Relaxed structures: Ccce AuSn4(010) on Fm-3m SrS(100)

2 cells of AuSn4(010) on 5 of SrS(100), with [10-1] along [01-3]; the film is strained by +3.4% and +3.1% in the plane and −3.7% along its normal. The learned potential PET-MAD placed the film on the substrate, for up to three pairs of terminations. DFT then relaxed up to 6 Å on each side of the interface, with the rest of the substrate held and the rest of the film rigid, and the same atoms of each slab alone.

The strained slab of Ccce AuSn4(010) alone (8 Au and 32 Sn atoms), relaxed in r2SCAN+rVV10:
40
Lattice="4.2603 8.5205 0 -8.5205 4.2603 0 0 0 22.4" pbc="T T F"
Au -6.159 6.692 6.573
Au 0.231 8.822 6.572
Sn -2.822 2.713 6.803
Sn -7.364 4.281 6.806
Sn -0.974 6.411 6.806
Sn -4.952 9.103 6.804
Sn -0.045 3.635 6.917
Sn -3.752 5.488 6.918
Sn 2.639 7.618 6.918
Sn -2.175 10.026 6.917
Sn 0.973 3.133 9.748
Sn -2.576 3.209 9.717
Sn -1.218 5.926 9.722
Sn -4.762 6.002 9.749
Sn 1.629 8.131 9.749
Sn -1.157 9.524 9.748
Sn -4.706 9.599 9.717
Sn -3.348 12.317 9.722
Au -0.833 1.372 11.214
Au -5.092 3.501 11.207
Au 1.298 5.631 11.207
Au -2.964 7.762 11.214
Sn -3.342 1.683 12.661
Sn -0.514 3.876 12.674
Sn -6.838 5.342 12.653
Sn -3.288 5.267 12.686
Sn 3.103 7.397 12.686
Sn -0.447 7.472 12.653
Sn -5.472 8.073 12.661
Sn -2.644 10.267 12.674
Sn -3.109 2.162 15.541
Sn 0.5 3.354 15.468
Sn -7.083 4.829 15.523
Sn -4.303 5.77 15.486
Sn -0.693 6.959 15.523
Sn 2.087 7.9 15.486
Sn -5.239 8.552 15.541
Sn -1.63 9.744 15.468
Au -1.899 4.56 15.758
Au -4.03 10.951 15.758
